Relaxed crystal structures

Ni2TaAl (Fm-3m), relaxed in revTPSS:
{"group": "Fm-3m", "cell": {"a": 5.916}, "sites": [["Ni", "8c", 0.25, 0.25, 0.25], ["Ta", "4a", 0, 0, 0], ["Al", "4b", 0.5, 0.5, 0.5]]}
